Relaxed structures from a DFT study of Ta at the coincidence interface of Ru(0001) with Ta-terminated WC-type TaN(0001)

They can include metastable forms and reference structures, such as a clean host or a free molecule. Learned potentials proposed many of the starting structures, and made any amorphous part.

A slab (N39Ru95Ta53), relaxed in r2SCAN with the first 42 atoms held:
187
Lattice="10.8172 0 0 -5.4086 9.368 0 0 0 34.49" pbc="T T F"
N 2.883 0.714 13.628
N 8.751 2.142 13.628
N 0.848 2.871 13.631
N 4.58 6.51 13.628
N -3.352 7.194 13.631
N 2.492 8.67 13.631
N 5.404 9.367 13.605
N 5.805 1.44 13.663
N 3.747 3.616 13.663
N 6.661 4.31 13.663
N -1.231 5.018 13.668
N 1.672 5.795 13.668
N -0.453 7.921 13.668
Ta 4.495 0.215 15.116
Ta 7.492 1 15.118
Ta -0.374 1.65 15.082
Ta 2.523 2.375 15.118
Ta 5.404 3.122 15.115
Ta 8.376 3.787 15.116
Ta 0.52 4.523 15.118
Ta 3.342 5.363 15.116
Ta 6.198 5.991 15.118
Ta -1.757 6.651 15.118
Ta 1.225 7.56 15.118
Ta 4.16 8.221 15.082
Ta -3.798 8.863 15.082
Ru 4.09 2.314 17.349
Ru 6.762 2.387 17.349
Ru 5.362 4.665 17.349
Ru 2.726 0.024 17.378
Ru 1.235 2.34 17.374
Ru 9.427 2.351 17.378
Ru 2.607 4.584 17.386
Ru -2.748 4.813 17.386
Ru 4.06 6.991 17.378
Ru -4.005 7.124 17.374
Ru 0.128 9.337 17.386
Ru 2.757 9.27 17.374
Ru 5.404 9.367 17.368
Ru -0.106 4.707 17.526
Ru 1.378 6.925 17.526
Ru -1.285 7.102 17.526
Ta 4.573 0.239 6.505
Ta 7.483 0.96 6.504
Ta -0.42 1.682 6.5
Ta 2.493 2.402 6.504
Ta 5.405 3.122 6.507
Ta 8.317 3.843 6.505
Ta 0.412 4.564 6.506
Ta 3.324 5.283 6.505
Ta 6.237 6.003 6.504
Ta -1.667 6.724 6.506
Ta 1.243 7.445 6.506
Ta 4.156 8.165 6.5
Ta -3.748 8.886 6.5
N 10.813 -0.001 7.963
N 2.909 0.721 7.968
N 5.819 1.441 7.972
N 8.732 2.162 7.968
N 0.829 2.884 7.968
N 3.741 3.603 7.972
N 6.653 4.322 7.972
N -1.252 5.043 7.972
N 1.66 5.765 7.972
N 4.573 6.484 7.968
N -3.332 7.203 7.968
N -0.421 7.926 7.972
N 2.49 8.647 7.968
Ta 4.571 0.239 9.365
Ta 7.483 0.96 9.362
Ta -0.419 1.681 9.356
Ta 2.493 2.403 9.362
Ta 5.404 3.122 9.367
Ta 8.318 3.841 9.365
Ta 0.413 4.564 9.366
Ta 3.325 5.285 9.365
Ta 6.238 6.003 9.362
Ta -1.668 6.723 9.366
Ta 1.242 7.446 9.366
Ta 4.155 8.167 9.356
Ta -3.748 8.886 9.356
N 10.813 -0.001 10.786
N 2.908 0.721 10.797
N 5.816 1.44 10.806
N 8.732 2.16 10.797
N 0.832 2.886 10.798
N 3.742 3.606 10.806
N 6.655 4.32 10.806
N -1.249 5.042 10.807
N 1.66 5.768 10.807
N 4.574 6.484 10.797
N -3.33 7.2 10.798
N -0.423 7.924 10.807
N 2.486 8.648 10.798
Ta 4.564 0.237 12.241
Ta 7.479 0.96 12.236
Ta -0.416 1.681 12.221
Ta 2.495 2.406 12.236
Ta 5.404 3.122 12.245
Ta 8.323 3.837 12.241
Ta 0.419 4.567 12.245
Ta 3.326 5.293 12.241
Ta 6.24 6 12.236
Ta -1.669 6.717 12.245
Ta 1.237 7.451 12.246
Ta 4.154 8.169 12.221
Ta -3.75 8.883 12.221
Ru 1.352 0.782 19.501
Ru 4.094 0.775 19.526
Ru 6.781 0.8 19.532
Ru 9.457 0.782 19.499
Ru -0.029 3.122 19.548
Ru 2.704 3.092 19.546
Ru 5.404 3.125 19.514
Ru 8.091 3.162 19.527
Ru 4.026 5.43 19.526
Ru 6.726 5.476 19.535
Ru -2.699 7.829 19.548
Ru 2.713 7.788 19.546
Ru 5.403 7.802 19.502
Ru 1.34 5.42 19.599
Ru -1.393 5.492 19.598
Ru 0.035 7.822 19.598
Ru 2.702 0.01 21.644
Ru 8.119 0 21.64
Ru 1.344 2.332 21.64
Ru 4.058 2.337 21.64
Ru 6.759 2.347 21.638
Ru 9.449 2.34 21.638
Ru 5.399 4.682 21.645
Ru 4.061 7.018 21.637
Ru 6.752 7.033 21.643
Ru 5.405 9.364 21.618
Ru 5.417 0.013 21.65
Ru -0.017 4.676 21.681
Ru 2.707 4.663 21.653
Ru 8.089 4.687 21.657
Ru -1.357 7.038 21.682
Ru 1.358 7.019 21.675
Ru 1.352 0.775 23.79
Ru 4.047 0.777 23.795
Ru 6.762 0.782 23.801
Ru 9.463 0.78 23.793
Ru -0.005 3.124 23.793
Ru 2.7 3.118 23.817
Ru 5.404 3.13 23.786
Ru 8.109 3.127 23.804
Ru -1.36 5.464 23.815
Ru 1.344 5.457 23.798
Ru 4.057 5.46 23.794
Ru 6.751 5.467 23.815
Ru -2.713 7.812 23.811
Ru -0.005 7.809 23.807
Ru 2.704 7.809 23.797
Ru 5.404 7.808 23.799
Ru 5.403 0.001 25.931
Ru 1.348 2.342 25.945
Ru 4.052 2.343 25.945
Ru 6.755 2.343 25.93
Ru 9.459 2.34 25.931
Ru 2.701 4.681 25.946
Ru 8.106 4.681 25.95
Ru 1.348 7.025 25.935
Ru 4.055 7.025 25.931
Ru 6.756 7.027 25.948
Ru 2.701 9.366 25.935
Ru 5.404 9.366 25.932
Ru 2.699 0.007 25.961
Ru 0 4.679 25.965
Ru 5.4 4.679 25.96
Ru -1.358 7.027 25.953
Ru 1.323 0.728 28.004
Ru 4.078 0.727 28.006
Ru 6.741 0.788 27.975
Ru 9.475 0.788 27.974
Ru -0.065 3.128 28.003
Ru 5.464 3.129 28.006
Ru 8.107 3.124 27.994
Ru -1.34 5.455 28.001
Ru 1.314 5.51 28.004
Ru 4.089 5.508 28.004
Ru 6.74 5.451 28.005
Ru -2.707 7.83 28.002
Ru -0.002 7.806 27.993
Ru 2.701 7.789 27.973
Ru 5.41 7.803 27.993
Ta 2.702 3.123 28.073

A slab (N39Ru95Ta53), relaxed in r2SCAN with the first 42 atoms held:
187
Lattice="10.8172 0 0 -5.4086 9.368 0 0 0 34.49" pbc="T T F"
N 2.883 0.714 13.628
N 8.751 2.142 13.628
N 0.848 2.871 13.631
N 4.58 6.51 13.628
N -3.352 7.194 13.631
N 2.492 8.67 13.631
N 5.404 9.367 13.605
N 5.805 1.44 13.663
N 3.747 3.616 13.663
N 6.661 4.31 13.663
N -1.231 5.018 13.668
N 1.672 5.795 13.668
N -0.453 7.921 13.668
Ta 4.495 0.215 15.116
Ta 7.492 1 15.118
Ta -0.374 1.65 15.082
Ta 2.523 2.375 15.118
Ta 5.404 3.122 15.115
Ta 8.376 3.787 15.116
Ta 0.52 4.523 15.118
Ta 3.342 5.363 15.116
Ta 6.198 5.991 15.118
Ta -1.757 6.651 15.118
Ta 1.225 7.56 15.118
Ta 4.16 8.221 15.082
Ta -3.798 8.863 15.082
Ru 4.09 2.314 17.349
Ru 6.762 2.387 17.349
Ru 5.362 4.665 17.349
Ru 2.726 0.024 17.378
Ru 1.235 2.34 17.374
Ru 9.427 2.351 17.378
Ru 2.607 4.584 17.386
Ru -2.748 4.813 17.386
Ru 4.06 6.991 17.378
Ru -4.005 7.124 17.374
Ru 0.128 9.337 17.386
Ru 2.757 9.27 17.374
Ru 5.404 9.367 17.368
Ru -0.106 4.707 17.526
Ru 1.378 6.925 17.526
Ru -1.285 7.102 17.526
Ta 4.573 0.239 6.505
Ta 7.484 0.96 6.504
Ta -0.42 1.682 6.5
Ta 2.493 2.402 6.504
Ta 5.405 3.122 6.507
Ta 8.317 3.843 6.505
Ta 0.412 4.564 6.506
Ta 3.324 5.283 6.505
Ta 6.237 6.003 6.504
Ta -1.667 6.724 6.506
Ta 1.243 7.445 6.506
Ta 4.156 8.165 6.5
Ta -3.747 8.886 6.5
N 10.813 -0.001 7.963
N 2.909 0.721 7.968
N 5.819 1.441 7.972
N 8.732 2.161 7.968
N 0.829 2.884 7.968
N 3.742 3.603 7.972
N 6.653 4.322 7.972
N -1.252 5.043 7.972
N 1.66 5.765 7.972
N 4.573 6.484 7.968
N -3.331 7.203 7.968
N -0.421 7.926 7.972
N 2.49 8.647 7.968
Ta 4.571 0.239 9.365
Ta 7.483 0.96 9.362
Ta -0.419 1.681 9.356
Ta 2.493 2.403 9.362
Ta 5.404 3.122 9.367
Ta 8.318 3.841 9.365
Ta 0.413 4.564 9.366
Ta 3.325 5.285 9.365
Ta 6.238 6.003 9.362
Ta -1.668 6.723 9.366
Ta 1.242 7.446 9.366
Ta 4.156 8.167 9.356
Ta -3.748 8.886 9.356
N 10.813 -0.001 10.786
N 2.908 0.721 10.797
N 5.816 1.44 10.806
N 8.732 2.16 10.797
N 0.832 2.886 10.798
N 3.742 3.606 10.806
N 6.655 4.32 10.806
N -1.249 5.042 10.807
N 1.66 5.768 10.807
N 4.574 6.484 10.797
N -3.33 7.2 10.798
N -0.424 7.924 10.807
N 2.486 8.648 10.798
Ta 4.564 0.237 12.241
Ta 7.479 0.96 12.236
Ta -0.416 1.681 12.221
Ta 2.495 2.406 12.236
Ta 5.404 3.122 12.245
Ta 8.323 3.837 12.241
Ta 0.419 4.567 12.245
Ta 3.326 5.293 12.241
Ta 6.24 6 12.236
Ta -1.669 6.717 12.245
Ta 1.237 7.451 12.245
Ta 4.154 8.169 12.221
Ta -3.75 8.883 12.221
Ru 1.349 0.78 19.498
Ru 4.095 0.774 19.521
Ru 6.781 0.801 19.536
Ru 9.457 0.782 19.501
Ru 2.703 3.093 19.539
Ru 5.402 3.123 19.519
Ru 8.09 3.161 19.526
Ru 4.022 5.428 19.529
Ru 6.727 5.477 19.532
Ru -2.7 7.828 19.55
Ru 5.404 7.804 19.498
Ru -0.03 3.121 19.552
Ru 1.343 5.418 19.601
Ru -1.396 5.492 19.594
Ru 0.034 7.824 19.594
Ru 2.711 7.789 19.552
Ru 2.703 0.008 21.639
Ru 8.118 0.001 21.644
Ru 1.336 2.33 21.632
Ru 4.062 2.335 21.633
Ru 6.757 2.346 21.645
Ru 9.448 2.337 21.643
Ru 5.403 4.677 21.632
Ru 4.059 7.024 21.631
Ru 6.754 7.035 21.637
Ru 5.405 9.366 21.622
Ru 5.417 0.014 21.653
Ru -0.023 4.671 21.669
Ru 2.707 4.663 21.674
Ru 8.088 4.687 21.654
Ru -1.358 7.04 21.676
Ru 1.362 7.024 21.667
Ru 1.345 0.779 23.799
Ru 4.053 0.781 23.805
Ru 6.758 0.78 23.812
Ru 9.463 0.78 23.803
Ru 0 3.121 23.801
Ru 2.698 3.095 23.785
Ru 5.394 3.128 23.795
Ru 8.108 3.127 23.809
Ru -1.36 5.462 23.807
Ru 1.33 5.47 23.784
Ru 4.069 5.475 23.782
Ru 6.75 5.467 23.807
Ru -2.713 7.81 23.811
Ru 0 7.809 23.806
Ru 2.704 7.798 23.802
Ru 5.401 7.808 23.798
Ru 6.75 2.344 25.94
Ru 9.463 2.341 25.941
Ru 6.753 7.026 25.949
Ru 2.701 9.361 25.939
Ru 2.699 0.003 25.95
Ru 1.324 2.32 25.955
Ru 4.073 2.322 25.957
Ru -0.032 4.673 25.96
Ta 2.702 4.682 25.992
Ru 5.432 4.674 25.956
Ru 8.106 4.688 25.953
Ru -1.356 7.025 25.953
Ru 1.343 7.052 25.961
Ru 4.06 7.054 25.958
Ru -0.01 9.366 25.952
Ru 5.409 9.364 25.952
Ru 1.34 0.776 27.999
Ru 4.064 0.778 28
Ru 6.76 0.783 27.991
Ru 9.457 0.782 27.989
Ru -0.016 3.116 27.996
Ru 2.699 3.087 28.035
Ru 5.412 3.118 27.998
Ru 8.105 3.116 27.991
Ru -1.367 5.46 27.997
Ru 1.315 5.48 28.034
Ru 4.085 5.48 28.035
Ru 6.767 5.458 28.001
Ru -2.706 7.807 27.994
Ru -0.001 7.817 27.998
Ru 2.7 7.816 27.996
Ru 5.407 7.814 27.999

A slab (N39Ru96Ta53), relaxed in r2SCAN with the first 42 atoms held:
188
Lattice="10.8172 0 0 -5.4086 9.368 0 0 0 34.49" pbc="T T F"
N 2.883 0.714 13.628
N 8.751 2.142 13.628
N 0.848 2.871 13.631
N 4.58 6.51 13.628
N -3.352 7.194 13.631
N 2.492 8.67 13.631
N 5.404 9.367 13.605
N 5.805 1.44 13.663
N 3.747 3.616 13.663
N 6.661 4.31 13.663
N -1.231 5.018 13.668
N 1.672 5.795 13.668
N -0.453 7.921 13.668
Ta 4.495 0.215 15.116
Ta 7.492 1 15.118
Ta -0.374 1.65 15.082
Ta 2.523 2.375 15.118
Ta 5.404 3.122 15.115
Ta 8.376 3.787 15.116
Ta 0.52 4.523 15.118
Ta 3.342 5.363 15.116
Ta 6.198 5.991 15.118
Ta -1.757 6.651 15.118
Ta 1.225 7.56 15.118
Ta 4.16 8.221 15.082
Ta -3.798 8.863 15.082
Ru 4.09 2.314 17.349
Ru 6.762 2.387 17.349
Ru 5.362 4.665 17.349
Ru 2.726 0.024 17.378
Ru 1.235 2.34 17.374
Ru 9.427 2.351 17.378
Ru 2.607 4.584 17.386
Ru -2.748 4.813 17.386
Ru 4.06 6.991 17.378
Ru -4.005 7.124 17.374
Ru 0.128 9.337 17.386
Ru 2.757 9.27 17.374
Ru 5.404 9.367 17.368
Ru -0.106 4.707 17.526
Ru 1.378 6.925 17.526
Ru -1.285 7.102 17.526
Ta 9.146 0.481 4.541
Ta 4.566 0.233 6.504
Ta 7.449 0.967 6.53
Ta -0.397 1.708 6.527
Ta 2.488 2.408 6.503
Ta 5.403 3.115 6.505
Ta 8.311 3.864 6.475
Ta 0.412 4.573 6.505
Ta 3.332 5.284 6.504
Ta 6.246 6 6.503
Ta -1.667 6.724 6.506
Ta 1.229 7.43 6.476
Ta 4.168 8.132 6.527
Ta -3.726 8.881 6.47
N 10.814 0 7.949
N 2.909 0.718 7.961
N 5.772 1.454 7.991
N 8.731 2.162 7.954
N 0.865 2.918 7.988
N 3.742 3.603 7.971
N 6.656 4.323 7.965
N -1.252 5.046 7.966
N 1.658 5.767 7.965
N 4.585 6.436 7.987
N -3.329 7.203 7.962
N -0.422 7.924 7.966
N 2.49 8.645 7.954
Ta -3.752 8.886 9.349
Ta 4.566 0.237 9.368
Ta 7.479 0.961 9.367
Ta -0.416 1.685 9.36
Ta 2.495 2.404 9.365
Ta 5.403 3.123 9.37
Ta 8.32 3.837 9.359
Ta 0.414 4.57 9.368
Ta 3.326 5.284 9.368
Ta 6.242 5.999 9.365
Ta -1.668 6.723 9.368
Ta 1.245 7.45 9.36
Ta 4.157 8.162 9.36
N 10.813 -0.001 10.785
N 2.906 0.719 10.797
N 5.814 1.44 10.808
N 8.732 2.16 10.796
N 0.833 2.888 10.8
N 3.742 3.606 10.806
N 6.658 4.319 10.806
N -1.25 5.041 10.807
N 1.66 5.771 10.807
N 4.575 6.482 10.799
N -3.33 7.201 10.798
N -0.423 7.924 10.807
N 2.487 8.648 10.797
Ta 4.563 0.236 12.241
Ta 7.479 0.96 12.236
Ta -0.416 1.681 12.22
Ta 2.495 2.406 12.237
Ta 5.405 3.122 12.246
Ta 8.324 3.837 12.239
Ta 0.42 4.568 12.246
Ta 3.327 5.293 12.242
Ta 6.241 5.999 12.237
Ta -1.669 6.717 12.245
Ta 1.237 7.451 12.244
Ta 4.155 8.169 12.22
Ta -3.75 8.883 12.22
Ru 1.35 0.782 19.502
Ru 4.094 0.776 19.525
Ru 6.78 0.801 19.535
Ru 9.457 0.783 19.501
Ru -0.029 3.122 19.549
Ru 2.704 3.092 19.536
Ru 5.403 3.124 19.514
Ru 8.091 3.163 19.526
Ru 4.025 5.43 19.526
Ru 6.726 5.476 19.536
Ru -2.699 7.829 19.548
Ru 2.713 7.787 19.549
Ru 5.403 7.803 19.502
Ru 1.341 5.42 19.598
Ru -1.393 5.493 19.598
Ru 0.036 7.824 19.597
Ru 2.703 0.011 21.641
Ru 8.118 0.001 21.641
Ru 10.813 0 21.622
Ru 1.344 2.333 21.641
Ru 4.057 2.338 21.642
Ru 6.757 2.348 21.642
Ru 9.45 2.339 21.642
Ru 5.398 4.682 21.642
Ru 4.06 7.018 21.641
Ru 6.751 7.034 21.64
Ru 5.417 0.015 21.653
Ru -0.017 4.678 21.679
Ru 2.708 4.664 21.653
Ru 8.088 4.687 21.654
Ru -1.356 7.04 21.679
Ru 1.36 7.019 21.678
Ru 1.345 0.78 23.799
Ru 4.053 0.781 23.806
Ru 6.76 0.784 23.808
Ru 9.463 0.782 23.8
Ru -0.007 3.119 23.803
Ru 2.698 3.12 23.808
Ru 5.403 3.124 23.797
Ru 8.108 3.127 23.806
Ru -1.362 5.466 23.808
Ru 1.349 5.462 23.808
Ru 4.049 5.465 23.806
Ru 6.752 5.469 23.808
Ru -2.713 7.812 23.803
Ru -0.003 7.812 23.808
Ru 2.704 7.81 23.803
Ru 5.402 7.811 23.799
Ru 2.698 0.003 25.944
Ru 5.403 0.003 25.944
Ru 8.109 0 25.942
Ru 10.812 0.001 25.944
Ru 1.345 2.342 25.942
Ru 4.052 2.345 25.943
Ru 6.753 2.344 25.943
Ru 9.458 2.342 25.943
Ru -0.006 4.684 25.947
Ru 2.701 4.685 25.944
Ru 5.404 4.684 25.943
Ru 8.106 4.684 25.944
Ru -1.359 7.029 25.947
Ru 1.348 7.027 25.947
Ru 4.053 7.028 25.944
Ru 6.755 7.03 25.942
Ru 1.348 0.784 27.988
Ru 4.054 0.786 27.99
Ru 6.755 0.782 27.99
Ru 9.46 0.782 27.988
Ru -0.007 3.125 27.987
Ru 2.699 3.126 27.99
Ru 5.404 3.125 27.991
Ru 8.105 3.124 27.989
Ru -1.359 5.468 27.987
Ru 1.348 5.464 27.987
Ru 4.054 5.464 27.989
Ru 6.758 5.466 27.991
Ru -2.708 7.81 27.987
Ru -0.002 7.81 27.987
Ru 2.7 7.807 27.987
Ru 5.405 7.807 27.988

A slab (N39Ru96Ta53, net moment 0.1 μB), relaxed in r2SCAN with the first 42 atoms held:
188
Lattice="10.8172 0 0 -5.4086 9.368 0 0 0 34.49" pbc="T T F"
N 2.883 0.714 13.628
N 8.751 2.142 13.628
N 0.848 2.871 13.631
N 4.58 6.51 13.628
N -3.352 7.194 13.631
N 2.492 8.67 13.631
N 5.404 9.367 13.605
N 5.805 1.44 13.663
N 3.747 3.616 13.663
N 6.661 4.31 13.663
N -1.231 5.018 13.668
N 1.672 5.795 13.668
N -0.453 7.921 13.668
Ta 4.495 0.215 15.116
Ta 7.492 1 15.118
Ta -0.374 1.65 15.082
Ta 2.523 2.375 15.118
Ta 5.404 3.122 15.115
Ta 8.376 3.787 15.116
Ta 0.52 4.523 15.118
Ta 3.342 5.363 15.116
Ta 6.198 5.991 15.118
Ta -1.757 6.651 15.118
Ta 1.225 7.56 15.118
Ta 4.16 8.221 15.082
Ta -3.798 8.863 15.082
Ru 4.09 2.314 17.349
Ru 6.762 2.387 17.349
Ru 5.362 4.665 17.349
Ru 2.726 0.024 17.378
Ru 1.235 2.34 17.374
Ru 9.427 2.351 17.378
Ru 2.607 4.584 17.386
Ru -2.748 4.813 17.386
Ru 4.06 6.991 17.378
Ru -4.005 7.124 17.374
Ru 0.128 9.337 17.386
Ru 2.757 9.27 17.374
Ru 5.404 9.367 17.368
Ru -0.106 4.707 17.526
Ru 1.378 6.925 17.526
Ru -1.285 7.102 17.526
Ta 9.146 0.481 4.516
Ta 4.568 0.233 6.502
Ta 7.448 0.97 6.527
Ta -0.394 1.708 6.523
Ta 2.49 2.403 6.5
Ta 5.406 3.119 6.503
Ta 8.311 3.866 6.481
Ta 0.409 4.572 6.503
Ta 3.326 5.286 6.501
Ta 6.245 6.003 6.501
Ta -1.667 6.725 6.506
Ta 1.226 7.428 6.482
Ta 4.166 8.13 6.523
Ta -3.724 8.88 6.476
N 2.914 0.716 7.959
N 5.789 1.451 7.979
N 8.73 2.169 7.959
N 0.853 2.905 7.976
N 3.742 3.603 7.965
N 6.654 4.327 7.963
N -1.255 5.046 7.965
N 1.654 5.763 7.963
N 4.58 6.452 7.976
N -3.327 7.205 7.961
N -0.422 7.921 7.965
N 2.485 8.641 7.959
N -5.405 9.366 7.954
Ta 4.569 0.238 9.367
Ta 7.482 0.961 9.369
Ta -0.418 1.683 9.362
Ta 2.495 2.403 9.363
Ta 5.404 3.123 9.368
Ta 8.318 3.841 9.361
Ta 0.413 4.567 9.368
Ta 3.325 5.284 9.366
Ta 6.24 6.002 9.364
Ta -1.668 6.723 9.368
Ta 1.243 7.447 9.362
Ta 4.156 8.165 9.362
Ta -3.749 8.886 9.351
N 10.814 -0.001 10.785
N 2.907 0.72 10.795
N 5.816 1.44 10.807
N 8.732 2.161 10.796
N 0.832 2.887 10.798
N 3.742 3.606 10.804
N 6.657 4.32 10.805
N -1.25 5.041 10.806
N 1.659 5.769 10.805
N 4.574 6.483 10.798
N -3.33 7.201 10.797
N -0.423 7.924 10.806
N 2.486 8.647 10.796
Ta 4.564 0.237 12.241
Ta 7.479 0.96 12.237
Ta -0.416 1.681 12.221
Ta 2.495 2.406 12.236
Ta 5.405 3.122 12.245
Ta 8.324 3.837 12.24
Ta 0.419 4.567 12.246
Ta 3.326 5.293 12.241
Ta 6.24 6 12.237
Ta -1.669 6.717 12.246
Ta 1.237 7.45 12.245
Ta 4.154 8.169 12.221
Ta -3.75 8.883 12.22
Ru 1.35 0.783 19.501
Ru 4.095 0.777 19.525
Ru 6.781 0.801 19.535
Ru 9.458 0.783 19.501
Ru -0.029 3.122 19.549
Ru 2.705 3.092 19.536
Ru 5.404 3.124 19.514
Ru 8.091 3.163 19.525
Ru 4.026 5.431 19.526
Ru 6.727 5.477 19.536
Ru -2.699 7.83 19.548
Ru 2.713 7.787 19.548
Ru 5.403 7.803 19.501
Ru 1.342 5.42 19.598
Ru -1.393 5.493 19.597
Ru 0.037 7.824 19.597
Ru 2.704 0.012 21.641
Ru 8.119 0.002 21.64
Ru 10.814 0.001 21.621
Ru 1.345 2.334 21.64
Ru 4.058 2.338 21.641
Ru 6.758 2.348 21.641
Ru 9.45 2.34 21.641
Ru 5.399 4.682 21.641
Ru 4.061 7.018 21.64
Ru 6.752 7.035 21.64
Ru 5.418 0.016 21.652
Ru -0.016 4.678 21.678
Ru 2.708 4.665 21.653
Ru 8.089 4.688 21.654
Ru -1.355 7.041 21.678
Ru 1.361 7.019 21.677
Ru 1.346 0.78 23.799
Ru 4.054 0.782 23.805
Ru 6.761 0.785 23.807
Ru 9.464 0.783 23.799
Ru -0.006 3.12 23.802
Ru 2.699 3.12 23.807
Ru 5.404 3.125 23.796
Ru 8.108 3.127 23.805
Ru -1.361 5.467 23.807
Ru 1.35 5.463 23.807
Ru 4.05 5.466 23.805
Ru 6.752 5.47 23.807
Ru -2.713 7.813 23.802
Ru -0.002 7.813 23.807
Ru 2.705 7.81 23.802
Ru 5.403 7.811 23.798
Ru 2.699 0.004 25.942
Ru 5.404 0.004 25.942
Ru 8.11 0.001 25.941
Ru 10.813 0.002 25.942
Ru 1.346 2.343 25.941
Ru 4.053 2.346 25.942
Ru 6.754 2.345 25.942
Ru 9.459 2.342 25.942
Ru -0.005 4.685 25.945
Ru 2.701 4.685 25.942
Ru 5.405 4.684 25.942
Ru 8.107 4.685 25.942
Ru -1.358 7.03 25.945
Ru 1.35 7.029 25.945
Ru 4.054 7.028 25.942
Ru 6.756 7.03 25.941
Ru 1.349 0.784 27.987
Ru 4.055 0.787 27.988
Ru 6.756 0.783 27.989
Ru 9.461 0.783 27.987
Ru -0.006 3.126 27.986
Ru 2.701 3.127 27.989
Ru 5.405 3.126 27.991
Ru 8.106 3.125 27.988
Ru -1.358 5.468 27.986
Ru 1.349 5.465 27.986
Ru 4.055 5.464 27.988
Ru 6.759 5.467 27.989
Ru -2.707 7.811 27.986
Ru -0.001 7.811 27.986
Ru 2.702 7.808 27.986
Ru 5.406 7.808 27.987
